Relaxed point defects in AlGaP2 (I-42d)

Each is one defect in a periodic cell, named by the atoms that it adds and removes. Nearby atoms may have rearranged, and its site needn't be the most stable one. Unless it was free, the lattice is the bulk crystal's, which may come from another functional.

One interstitial H atom (Al8Ga8HP16), relaxed in r2SCAN+rVV10 with the lattice free:
33
Lattice="5.4998 5.4945 -0.0401 5.4631 -5.4579 -0.0034 -16.4007 -0.0182 -10.8828" pbc="T T T"
Al -10.93 0.027 -10.889
H -8.836 -3.371 -9.977
P -9.552 1.398 -9.556
P -12.315 -1.354 -9.527
P -6.768 -1.273 -9.507
P -4.306 1.184 -9.351
Al -5.464 -2.735 -8.173
Ga -8.228 0.028 -8.169
Ga -2.729 -0.06 -8.116
Al -5.55 2.764 -8.116
P -1.356 1.392 -6.863
P -4.093 4.135 -6.859
P -4.115 -1.395 -6.769
P -6.885 1.37 -6.768
Ga 0 0.028 -5.482
Al -2.711 2.777 -5.502
Al -2.766 -2.74 -5.387
Ga -5.478 0.008 -5.448
P -4.079 1.403 -4.15
P -1.362 -1.339 -4.096
P 1.354 1.384 -4.091
P -1.348 4.137 -4.118
Ga 0.035 -2.71 -2.774
Al -2.74 0.047 -2.76
Al 2.74 0.031 -2.746
Ga -0.002 2.761 -2.747
P 4.171 1.407 -1.45
P 4.086 -4.053 -1.384
P 1.378 -1.347 -1.383
P 6.823 -1.265 -1.448
Ga 3.025 3.058 -0.276
Al -0.037 -0.008 -0.062
Ga 2.723 -2.708 -0.002
